Relaxed structures from a DFT study of the (50-51)[1-210] symmetric tilt grain boundary in hcp Ru

They can include metastable forms and reference structures, such as a clean host or a free molecule. Learned potentials proposed many of the starting structures, and made any amorphous part.

One form of the boundary (Ru158), relaxed in r2SCAN:
158
Lattice="2.7041 0 0 -1.352 21.4399 0 0 0 37.2117" pbc="T T T"
Ru 1.352 0.065 0.277
Ru 0 6.501 0.367
Ru 0 17.239 0.63
Ru 0 2.29 0.883
Ru 0 13.018 1.117
Ru 1.352 19.458 1.196
Ru 0 8.787 1.587
Ru 1.352 15.21 1.662
Ru 1.352 11 2.129
Ru 0 4.572 2.233
Ru 0 0.358 2.6
Ru 1.352 6.743 2.721
Ru 1.352 17.505 2.942
Ru 1.352 2.581 3.238
Ru 1.352 13.229 3.488
Ru 0 19.733 3.495
Ru 1.352 9.024 3.785
Ru 0 15.444 3.998
Ru 1.352 4.891 4.647
Ru 0 11.115 4.596
Ru 1.352 0.639 4.925
Ru 0 7.11 5.08
Ru 0 17.699 5.215
Ru 0 2.891 5.625
Ru 0 13.555 5.744
Ru 1.352 19.994 5.748
Ru 1.352 9.095 6.217
Ru 1.352 15.658 6.438
Ru 1.352 11.625 6.761
Ru 0 0.861 7.241
Ru 0 5.282 7.183
Ru 1.352 18.035 7.413
Ru 1.352 3.085 7.981
Ru 0 20.194 8.01
Ru 0 9.801 8.25
Ru 1.352 7.408 8.371
Ru 0 14.004 8.37
Ru 1.352 11.839 9.242
Ru 0 18.123 9.507
Ru 1.352 0.868 9.557
Ru 1.352 15.891 9.584
Ru 1.352 5.119 9.66
Ru 1.352 20.191 10.305
Ru 0 2.976 10.398
Ru 1.352 9.397 10.428
Ru 0 7.169 10.726
Ru 1.352 13.692 10.927
Ru 0 11.479 11.463
Ru 1.352 17.911 11.677
Ru 0 0.722 11.92
Ru 0 15.691 11.949
Ru 0 4.958 12.125
Ru 0 19.965 12.58
Ru 0 9.148 12.718
Ru 1.352 2.77 12.785
Ru 1.352 6.956 13.192
Ru 0 13.416 13.246
Ru 1.352 11.196 13.774
Ru 0 17.643 13.894
Ru 1.352 0.478 14.246
Ru 1.352 15.432 14.316
Ru 1.352 4.706 14.528
Ru 1.352 19.698 14.863
Ru 1.352 8.908 15.044
Ru 0 2.517 15.148
Ru 0 6.723 15.556
Ru 1.352 13.151 15.582
Ru 0 10.943 16.084
Ru 1.352 17.384 16.169
Ru 0 0.209 16.566
Ru 0 15.184 16.639
Ru 0 4.454 16.894
Ru 0 19.425 17.163
Ru 0 8.662 17.384
Ru 1.352 2.251 17.487
Ru 1.352 6.474 17.917
Ru 0 12.901 17.886
Ru 1.352 10.695 18.415
Ru 0 17.127 18.488
Ru 0 21.375 18.883
Ru 1.352 14.939 18.972
Ru 1.352 4.201 19.236
Ru 1.352 19.15 19.489
Ru 1.352 8.422 19.723
Ru 0 1.982 19.801
Ru 1.352 12.653 20.193
Ru 0 6.23 20.268
Ru 0 10.44 20.735
Ru 1.352 16.868 20.839
Ru 1.352 21.082 21.206
Ru 0 14.697 21.327
Ru 0 3.934 21.548
Ru 0 18.859 21.843
Ru 1.352 1.707 22.101
Ru 0 8.21 22.094
Ru 0 12.416 22.391
Ru 1.352 5.996 22.603
Ru 1.352 10.325 23.202
Ru 0 16.549 23.253
Ru 0 20.801 23.531
Ru 1.352 14.33 23.686
Ru 1.352 3.741 23.821
Ru 1.352 18.549 24.231
Ru 1.352 7.885 24.35
Ru 0 1.446 24.353
Ru 0 12.345 24.823
Ru 0 5.782 25.044
Ru 0 9.815 25.367
Ru 1.352 16.158 25.788
Ru 1.352 20.579 25.847
Ru 0 3.405 26.019
Ru 1.352 1.246 26.615
Ru 0 18.355 26.587
Ru 1.352 11.639 26.856
Ru 1.352 7.436 26.975
Ru 0 14.032 26.977
Ru 0 9.601 27.847
Ru 1.352 3.317 28.112
Ru 0 5.549 28.19
Ru 0 20.572 28.163
Ru 0 16.321 28.266
Ru 0 1.249 28.911
Ru 0 12.043 29.034
Ru 1.352 18.464 29.004
Ru 1.352 14.271 29.331
Ru 0 7.748 29.533
Ru 1.352 9.961 30.069
Ru 0 3.529 30.283
Ru 1.352 20.718 30.526
Ru 1.352 5.749 30.555
Ru 1.352 16.482 30.731
Ru 1.352 1.475 31.186
Ru 1.352 12.292 31.324
Ru 0 18.67 31.391
Ru 0 14.484 31.798
Ru 1.352 8.024 31.852
Ru 0 10.244 32.38
Ru 1.352 3.797 32.5
Ru 0 6.008 32.922
Ru 0 20.962 32.851
Ru 0 16.734 33.134
Ru 0 1.742 33.469
Ru 0 12.532 33.65
Ru 1.352 18.923 33.754
Ru 0 8.289 34.188
Ru 1.352 14.717 34.161
Ru 1.352 10.497 34.69
Ru 0 4.056 34.775
Ru 1.352 6.256 35.244
Ru 1.352 21.231 35.172
Ru 1.352 16.986 35.5
Ru 1.352 2.015 35.769
Ru 1.352 12.778 35.99
Ru 0 19.189 36.093
Ru 1.352 8.539 36.492
Ru 0 14.966 36.523
Ru 0 10.745 37.02
Ru 1.352 4.313 37.094

One form of the boundary (Ru160), relaxed in r2SCAN:
160
Lattice="2.7041 0 0 -1.352 21.4399 0 0 0 37.6481" pbc="T T T"
Ru 1.352 4.493 0.068
Ru 1.352 15.227 0.087
Ru 1.352 0.258 0.363
Ru 1.352 10.981 0.649
Ru 0 17.442 0.626
Ru 0 13.184 1.124
Ru 1.352 6.753 1.362
Ru 1.352 2.566 1.823
Ru 0 8.943 1.762
Ru 0 19.748 2.036
Ru 0 15.476 2.371
Ru 0 4.765 2.46
Ru 0 0.522 2.711
Ru 0 11.244 2.946
Ru 1.352 17.691 2.918
Ru 1.352 13.44 3.438
Ru 0 6.995 3.827
Ru 1.352 9.202 4.065
Ru 0 2.825 4.211
Ru 1.352 19.99 4.355
Ru 1.352 15.682 4.627
Ru 1.352 4.994 4.922
Ru 1.352 0.758 5.073
Ru 1.352 11.532 5.157
Ru 0 17.905 5.172
Ru 0 13.605 5.865
Ru 1.352 7.33 6.188
Ru 0 9.668 6.312
Ru 1.352 3.032 6.639
Ru 0 20.146 6.662
Ru 0 15.922 6.825
Ru 0 0.868 7.423
Ru 0 5.247 7.423
Ru 1.352 18.055 7.428
Ru 1.352 11.894 7.67
Ru 1.352 9.308 8.391
Ru 0 13.746 8.917
Ru 1.352 15.971 8.899
Ru 0 2.978 9.016
Ru 1.352 20.128 8.984
Ru 0 7.287 9.501
Ru 0 17.996 9.719
Ru 1.352 0.789 9.783
Ru 0 11.294 9.929
Ru 1.352 5.033 9.952
Ru 1.352 9.223 10.828
Ru 0 15.613 11.042
Ru 1.352 13.36 11.166
Ru 0 19.955 11.324
Ru 1.352 2.769 11.439
Ru 1.352 6.92 11.865
Ru 1.352 17.734 11.956
Ru 0 0.579 12.145
Ru 0 4.759 12.42
Ru 1.352 11.196 12.504
Ru 0 8.976 13.028
Ru 1.352 15.434 13.252
Ru 0 13.21 13.597
Ru 1.352 19.688 13.629
Ru 0 2.505 13.84
Ru 0 17.474 14.242
Ru 0 6.697 14.259
Ru 1.352 0.293 14.498
Ru 1.352 4.517 14.801
Ru 0 10.942 14.831
Ru 1.352 8.739 15.336
Ru 0 15.171 15.517
Ru 1.352 12.972 15.924
Ru 0 19.417 15.953
Ru 1.352 2.229 16.195
Ru 1.352 17.206 16.547
Ru 1.352 6.459 16.592
Ru 0 0.016 16.842
Ru 0 4.259 17.145
Ru 1.352 10.703 17.17
Ru 0 8.5 17.64
Ru 1.352 14.926 17.844
Ru 0 12.737 18.264
Ru 1.352 19.145 18.287
Ru 0 1.954 18.536
Ru 0 6.212 18.911
Ru 0 16.947 18.892
Ru 0 21.182 19.187
Ru 1.352 3.998 19.45
Ru 0 10.459 19.473
Ru 1.352 8.256 19.948
Ru 0 14.687 20.186
Ru 1.352 12.497 20.586
Ru 0 18.874 20.647
Ru 1.352 1.692 20.86
Ru 1.352 5.964 21.195
Ru 1.352 16.675 21.284
Ru 1.352 20.918 21.535
Ru 0 3.749 21.742
Ru 1.352 10.196 21.77
Ru 0 8 22.262
Ru 1.352 14.445 22.651
Ru 0 12.238 22.889
Ru 1.352 18.615 23.035
Ru 0 1.45 23.18
Ru 0 5.758 23.451
Ru 0 16.446 23.746
Ru 0 20.682 23.897
Ru 1.352 3.535 23.996
Ru 0 9.908 23.982
Ru 1.352 7.835 24.689
Ru 0 14.11 25.012
Ru 1.352 11.772 25.136
Ru 1.352 1.294 25.486
Ru 0 18.408 25.463
Ru 1.352 5.518 25.649
Ru 1.352 16.192 26.247
Ru 1.352 20.572 26.247
Ru 0 3.385 26.252
Ru 0 9.546 26.494
Ru 0 12.131 27.215
Ru 0 5.469 27.723
Ru 1.352 7.694 27.741
Ru 0 1.312 27.808
Ru 1.352 18.462 27.84
Ru 1.352 14.153 28.325
Ru 1.352 3.444 28.543
Ru 0 20.651 28.607
Ru 1.352 10.146 28.753
Ru 0 16.407 28.776
Ru 0 12.217 29.652
Ru 1.352 5.827 29.866
Ru 0 8.08 29.99
Ru 1.352 1.485 30.148
Ru 0 18.671 30.263
Ru 0 14.52 30.689
Ru 0 3.706 30.78
Ru 1.352 20.861 30.969
Ru 1.352 16.681 31.244
Ru 0 10.244 31.328
Ru 1.352 12.464 31.852
Ru 0 6.005 32.076
Ru 1.352 8.23 32.421
Ru 0 1.752 32.453
Ru 1.352 18.935 32.664
Ru 1.352 3.966 33.066
Ru 1.352 14.743 33.083
Ru 0 21.147 33.322
Ru 0 16.923 33.625
Ru 1.352 10.498 33.655
Ru 0 12.701 34.16
Ru 1.352 6.269 34.341
Ru 0 8.468 34.748
Ru 1.352 2.023 34.777
Ru 0 19.211 35.019
Ru 0 4.234 35.371
Ru 0 14.981 35.416
Ru 1.352 21.424 35.666
Ru 0 10.737 35.994
Ru 1.352 17.181 35.969
Ru 1.352 12.94 36.464
Ru 0 6.514 36.668
Ru 0 2.295 37.111
Ru 1.352 8.702 37.088
Ru 1.352 19.486 37.36

One form of the boundary (Ru148), relaxed in r2SCAN:
148
Lattice="2.7041 0 0 -1.352 21.4399 0 0 0 34.9262" pbc="T T T"
Ru 1.352 4.336 0.205
Ru 0 10.754 0.225
Ru 1.352 0.089 0.696
Ru 0 6.55 0.759
Ru 0 17.297 1.119
Ru 0 2.295 1.203
Ru 0 13.04 1.463
Ru 1.352 19.505 1.725
Ru 0 8.827 2.094
Ru 1.352 15.266 2.059
Ru 0 4.615 2.513
Ru 1.352 10.999 2.584
Ru 0 0.348 3.036
Ru 1.352 6.834 3.105
Ru 1.352 2.556 3.493
Ru 1.352 17.512 3.463
Ru 1.352 13.275 3.653
Ru 0 19.764 4.05
Ru 1.352 9.149 4.502
Ru 0 15.369 4.5
Ru 1.352 4.892 4.815
Ru 0 11.368 4.946
Ru 1.352 0.508 5.473
Ru 0 7.136 5.46
Ru 0 2.772 5.719
Ru 0 17.85 5.7
Ru 1.352 13.355 6.067
Ru 1.352 19.908 6.597
Ru 1.352 15.887 6.658
Ru 0 9.52 7.013
Ru 0 5.16 7.085
Ru 0 0.838 7.805
Ru 1.352 7.322 7.817
Ru 1.352 3.079 7.879
Ru 0 13.988 8.099
Ru 1.352 11.638 8.2
Ru 0 18.039 8.287
Ru 1.352 15.963 9.124
Ru 0 20.466 9.115
Ru 1.352 5.13 9.383
Ru 1.352 9.356 9.476
Ru 0 2.951 9.988
Ru 0 7.202 10.208
Ru 1.352 13.633 10.3
Ru 0 11.397 10.548
Ru 1.352 18.021 10.598
Ru 0 0.581 10.989
Ru 0 15.742 11.3
Ru 0 4.894 11.672
Ru 0 19.918 11.715
Ru 0 9.176 11.924
Ru 1.352 2.654 12.215
Ru 1.352 6.963 12.55
Ru 0 13.381 12.559
Ru 1.352 11.178 12.992
Ru 0 17.628 13.04
Ru 1.352 0.415 13.45
Ru 1.352 15.418 13.597
Ru 1.352 4.65 13.95
Ru 1.352 19.667 14.004
Ru 1.352 8.907 14.289
Ru 0 2.441 14.512
Ru 0 6.698 14.88
Ru 1.352 13.122 14.864
Ru 0 10.932 15.338
Ru 1.352 17.373 15.343
Ru 0 0.159 15.802
Ru 0 15.155 15.897
Ru 0 4.394 16.264
Ru 0 19.406 16.352
Ru 0 8.651 16.619
Ru 1.352 2.186 16.831
Ru 1.352 6.437 17.207
Ru 0 12.87 17.2
Ru 1.352 10.686 17.688
Ru 0 17.104 17.668
Ru 1.352 14.89 18.222
Ru 0 21.351 18.159
Ru 1.352 4.143 18.582
Ru 1.352 19.145 18.666
Ru 1.352 8.4 18.926
Ru 0 1.935 19.188
Ru 0 6.173 19.522
Ru 1.352 12.612 19.557
Ru 0 10.441 20.047
Ru 1.352 16.825 19.976
Ru 1.352 21.092 20.5
Ru 0 14.606 20.568
Ru 0 3.928 20.926
Ru 0 18.884 20.956
Ru 0 8.165 21.116
Ru 1.352 1.676 21.513
Ru 1.352 6.071 21.963
Ru 0 12.291 21.965
Ru 0 16.548 22.278
Ru 1.352 10.072 22.409
Ru 1.352 14.304 22.923
Ru 0 20.932 22.936
Ru 1.352 3.59 23.163
Ru 1.352 18.668 23.182
Ru 0 8.085 23.53
Ru 0 1.532 24.06
Ru 0 5.552 24.121
Ru 1.352 11.92 24.476
Ru 1.352 16.28 24.548
Ru 0 14.118 25.28
Ru 0 18.361 25.342
Ru 1.352 20.601 25.268
Ru 1.352 7.452 25.562
Ru 0 9.802 25.663
Ru 1.352 3.401 25.751
Ru 1.352 0.974 26.578
Ru 0 5.476 26.587
Ru 0 16.31 26.846
Ru 0 12.084 26.939
Ru 1.352 18.489 27.451
Ru 1.352 14.238 27.672
Ru 0 7.807 27.763
Ru 1.352 10.043 28.011
Ru 0 3.419 28.061
Ru 1.352 20.859 28.452
Ru 1.352 5.698 28.764
Ru 1.352 16.546 29.135
Ru 1.352 1.522 29.178
Ru 1.352 12.264 29.387
Ru 0 18.786 29.678
Ru 1.352 8.059 30.022
Ru 0 14.477 30.014
Ru 1.352 3.812 30.503
Ru 0 10.261 30.455
Ru 0 21.025 30.914
Ru 0 6.022 31.061
Ru 0 16.79 31.414
Ru 0 1.773 31.467
Ru 0 12.533 31.753
Ru 1.352 18.999 31.975
Ru 0 8.318 32.327
Ru 1.352 14.742 32.343
Ru 0 4.067 32.806
Ru 1.352 10.507 32.801
Ru 1.352 21.281 33.265
Ru 1.352 6.285 33.36
Ru 1.352 17.046 33.728
Ru 1.352 2.034 33.815
Ru 1.352 12.789 34.082
Ru 0 19.254 34.294
Ru 1.352 8.57 34.663
Ru 0 15.003 34.67

The cleaved cell (Ru158, net moment 3.3 μB), relaxed in r2SCAN:
158
Lattice="2.7041 0 0 -1.352 21.4399 0 0 0 50.2117" pbc="T T F"
Ru 1.352 18.439 6.626
Ru 0 1.203 6.981
Ru 0 5.436 7.423
Ru 0 20.398 7.421
Ru 1.352 3.224 7.876
Ru 0 9.681 7.878
Ru 1.352 7.484 8.329
Ru 0 13.919 8.349
Ru 0 18.132 8.724
Ru 1.352 11.732 8.795
Ru 1.352 0.936 9.182
Ru 1.352 15.988 9.262
Ru 1.352 5.185 9.623
Ru 1.352 20.194 9.737
Ru 1.352 9.436 10.086
Ru 0 2.995 10.179
Ru 1.352 13.675 10.547
Ru 0 7.233 10.627
Ru 0 11.469 11.09
Ru 1.352 17.923 11.096
Ru 0 0.704 11.531
Ru 0 15.709 11.56
Ru 0 4.941 11.973
Ru 0 19.936 12.081
Ru 0 9.183 12.431
Ru 1.352 2.733 12.522
Ru 0 13.423 12.898
Ru 1.352 6.976 12.975
Ru 1.352 11.216 13.435
Ru 0 17.645 13.394
Ru 1.352 0.443 13.853
Ru 1.352 15.451 13.924
Ru 1.352 4.685 14.289
Ru 1.352 19.683 14.412
Ru 0 2.481 14.842
Ru 1.352 8.926 14.751
Ru 1.352 13.168 15.217
Ru 0 6.724 15.298
Ru 1.352 17.394 15.727
Ru 0 10.963 15.753
Ru 0 0.185 16.174
Ru 0 15.2 16.252
Ru 0 4.434 16.605
Ru 0 19.418 16.745
Ru 0 8.671 17.071
Ru 1.352 2.221 17.159
Ru 0 12.915 17.524
Ru 1.352 6.47 17.621
Ru 1.352 10.704 18.078
Ru 0 17.134 18.075
Ru 0 21.358 18.505
Ru 1.352 14.951 18.592
Ru 1.352 4.186 18.924
Ru 1.352 19.146 19.094
Ru 1.352 8.424 19.407
Ru 0 1.962 19.462
Ru 1.352 12.664 19.832
Ru 0 6.224 19.956
Ru 0 10.447 20.395
Ru 1.352 16.872 20.445
Ru 1.352 21.071 20.831
Ru 0 14.704 20.95
Ru 0 3.92 21.216
Ru 0 18.858 21.463
Ru 1.352 1.69 21.756
Ru 0 8.21 21.76
Ru 0 12.431 22.032
Ru 1.352 5.992 22.282
Ru 1.352 10.335 22.853
Ru 0 16.555 22.866
Ru 0 20.792 23.162
Ru 1.352 14.339 23.314
Ru 1.352 3.728 23.48
Ru 1.352 18.542 23.862
Ru 0 1.429 24.002
Ru 1.352 7.885 24.017
Ru 0 12.358 24.467
Ru 0 5.774 24.71
Ru 0 9.828 25.01
Ru 1.352 16.153 25.426
Ru 1.352 20.564 25.485
Ru 0 3.389 25.67
Ru 0 18.346 26.229
Ru 1.352 1.229 26.26
Ru 1.352 11.637 26.497
Ru 1.352 7.424 26.63
Ru 0 14.021 26.633
Ru 0 9.596 27.493
Ru 1.352 3.296 27.756
Ru 0 5.533 27.835
Ru 0 20.557 27.802
Ru 0 16.312 27.902
Ru 0 1.233 28.556
Ru 0 12.039 28.675
Ru 1.352 18.452 28.655
Ru 1.352 14.263 28.986
Ru 0 7.742 29.172
Ru 1.352 9.955 29.715
Ru 0 3.516 29.918
Ru 1.352 5.74 30.193
Ru 1.352 20.704 30.168
Ru 1.352 16.474 30.38
Ru 1.352 1.461 30.824
Ru 1.352 12.289 30.967
Ru 0 18.659 31.043
Ru 1.352 8.016 31.49
Ru 0 14.48 31.451
Ru 0 10.238 32.024
Ru 1.352 3.784 32.13
Ru 0 20.944 32.494
Ru 0 5.998 32.558
Ru 0 16.728 32.79
Ru 0 1.724 33.106
Ru 0 12.529 33.291
Ru 1.352 18.914 33.418
Ru 0 8.285 33.825
Ru 1.352 14.714 33.82
Ru 1.352 10.495 34.331
Ru 0 4.042 34.396
Ru 1.352 21.215 34.817
Ru 1.352 6.249 34.866
Ru 1.352 16.982 35.164
Ru 1.352 1.993 35.395
Ru 1.352 12.776 35.631
Ru 0 19.179 35.763
Ru 1.352 8.539 36.121
Ru 0 14.962 36.178
Ru 1.352 4.298 36.695
Ru 0 10.744 36.66
Ru 1.352 0.039 37.131
Ru 0 6.499 37.193
Ru 0 17.237 37.513
Ru 0 2.261 37.696
Ru 0 13.019 37.97
Ru 1.352 19.444 38.096
Ru 0 8.785 38.439
Ru 1.352 15.211 38.521
Ru 0 4.564 39.035
Ru 1.352 11.003 38.975
Ru 0 0.312 39.477
Ru 1.352 6.769 39.51
Ru 1.352 17.502 39.876
Ru 1.352 2.531 40.046
Ru 1.352 13.235 40.34
Ru 0 19.701 40.446
Ru 1.352 9.056 40.679
Ru 0 15.43 40.866
Ru 1.352 4.895 41.337
Ru 0 11.176 41.405
Ru 1.352 0.563 41.771
Ru 0 7.115 41.852
Ru 0 2.788 42.215
Ru 0 17.733 42.171
Ru 0 13.489 42.642
Ru 1.352 19.935 42.654
Ru 1.352 9.125 43.105
Ru 1.352 15.703 43.073
Ru 1.352 11.534 43.585

The cleaved cell (Ru158, net moment 2.4 μB), relaxed in r2SCAN:
158
Lattice="2.7041 0 0 -1.352 21.4399 0 0 0 50.2117" pbc="T T F"
Ru 0 5.444 6.333
Ru 0 9.684 6.786
Ru 1.352 3.278 6.881
Ru 1.352 7.478 7.249
Ru 0 13.929 7.262
Ru 1.352 11.73 7.699
Ru 0 18.157 7.732
Ru 1.352 0.942 8.141
Ru 1.352 15.987 8.182
Ru 1.352 5.169 8.546
Ru 1.352 20.23 8.645
Ru 1.352 9.447 8.987
Ru 0 2.996 9.099
Ru 0 7.236 9.545
Ru 1.352 13.683 9.462
Ru 1.352 17.918 9.939
Ru 0 11.476 9.998
Ru 0 0.722 10.403
Ru 0 15.713 10.479
Ru 0 4.947 10.891
Ru 0 19.946 10.942
Ru 0 9.185 11.337
Ru 1.352 2.736 11.439
Ru 0 13.427 11.809
Ru 1.352 6.978 11.885
Ru 1.352 11.22 12.344
Ru 0 17.659 12.295
Ru 1.352 0.44 12.755
Ru 1.352 15.46 12.829
Ru 1.352 4.69 13.209
Ru 1.352 19.686 13.305
Ru 0 2.483 13.748
Ru 1.352 8.929 13.658
Ru 1.352 13.171 14.125
Ru 0 6.73 14.21
Ru 1.352 17.4 14.628
Ru 0 10.966 14.661
Ru 0 0.19 15.073
Ru 0 15.208 15.158
Ru 0 4.438 15.516
Ru 0 19.423 15.644
Ru 0 8.678 15.982
Ru 1.352 2.224 16.068
Ru 0 12.921 16.43
Ru 1.352 6.475 16.53
Ru 1.352 10.71 16.987
Ru 0 17.14 16.972
Ru 0 21.361 17.403
Ru 1.352 14.956 17.496
Ru 1.352 4.19 17.831
Ru 1.352 19.151 17.993
Ru 1.352 8.43 18.315
Ru 0 1.965 18.365
Ru 1.352 12.67 18.74
Ru 0 6.229 18.865
Ru 0 10.453 19.305
Ru 1.352 16.878 19.351
Ru 1.352 21.075 19.733
Ru 0 14.709 19.854
Ru 0 3.923 20.123
Ru 0 18.864 20.364
Ru 1.352 1.695 20.66
Ru 0 8.214 20.669
Ru 0 12.438 20.939
Ru 1.352 5.998 21.191
Ru 1.352 10.343 21.764
Ru 0 16.56 21.767
Ru 0 20.797 22.063
Ru 1.352 14.344 22.222
Ru 1.352 3.734 22.386
Ru 1.352 18.548 22.764
Ru 0 1.434 22.904
Ru 1.352 7.891 22.925
Ru 0 12.363 23.374
Ru 0 5.779 23.616
Ru 0 9.832 23.922
Ru 1.352 16.16 24.328
Ru 1.352 20.571 24.387
Ru 0 3.394 24.574
Ru 0 18.353 25.13
Ru 1.352 1.237 25.164
Ru 1.352 11.642 25.406
Ru 1.352 7.432 25.538
Ru 0 14.026 25.537
Ru 0 9.602 26.405
Ru 1.352 3.307 26.66
Ru 0 5.543 26.746
Ru 0 20.565 26.704
Ru 0 16.317 26.804
Ru 0 1.242 27.458
Ru 0 12.044 27.585
Ru 1.352 18.459 27.554
Ru 1.352 14.269 27.89
Ru 0 7.75 28.086
Ru 1.352 9.963 28.628
Ru 0 3.527 28.822
Ru 1.352 5.749 29.106
Ru 1.352 20.712 29.066
Ru 1.352 16.48 29.28
Ru 1.352 1.472 29.727
Ru 1.352 12.294 29.878
Ru 0 18.665 29.94
Ru 1.352 8.025 30.403
Ru 0 14.484 30.357
Ru 0 10.244 30.938
Ru 1.352 3.795 31.036
Ru 0 20.953 31.39
Ru 0 6.007 31.472
Ru 0 16.733 31.689
Ru 0 1.735 32.005
Ru 0 12.533 32.203
Ru 1.352 18.92 32.308
Ru 0 8.292 32.742
Ru 1.352 14.717 32.721
Ru 1.352 10.5 33.249
Ru 0 4.054 33.305
Ru 1.352 21.223 33.707
Ru 1.352 6.259 33.784
Ru 1.352 16.984 34.055
Ru 1.352 2.005 34.298
Ru 1.352 12.781 34.543
Ru 0 19.183 34.652
Ru 1.352 8.547 35.041
Ru 0 14.967 35.089
Ru 1.352 4.308 35.608
Ru 0 10.753 35.58
Ru 1.352 0.049 36.017
Ru 0 6.506 36.119
Ru 0 17.24 36.407
Ru 0 2.274 36.599
Ru 0 13.025 36.892
Ru 1.352 19.448 36.967
Ru 0 8.797 37.359
Ru 1.352 15.211 37.427
Ru 1.352 11.01 37.901
Ru 0 4.575 37.959
Ru 0 0.309 38.329
Ru 1.352 6.775 38.44
Ru 1.352 17.505 38.732
Ru 1.352 2.525 38.955
Ru 1.352 13.248 39.263
Ru 0 19.706 39.293
Ru 1.352 9.06 39.602
Ru 0 15.459 39.778
Ru 1.352 4.859 40.261
Ru 0 11.189 40.341
Ru 1.352 0.556 40.653
Ru 0 7.125 40.779
Ru 0 17.753 41.067
Ru 0 2.799 41.18
Ru 0 13.54 41.567
Ru 1.352 19.955 41.633
Ru 1.352 9.145 42.019
Ru 1.352 15.711 42.04
Ru 1.352 11.555 42.51
Ru 0 0.725 42.872
Ru 1.352 18.05 43.285
Ru 0 20.189 43.878
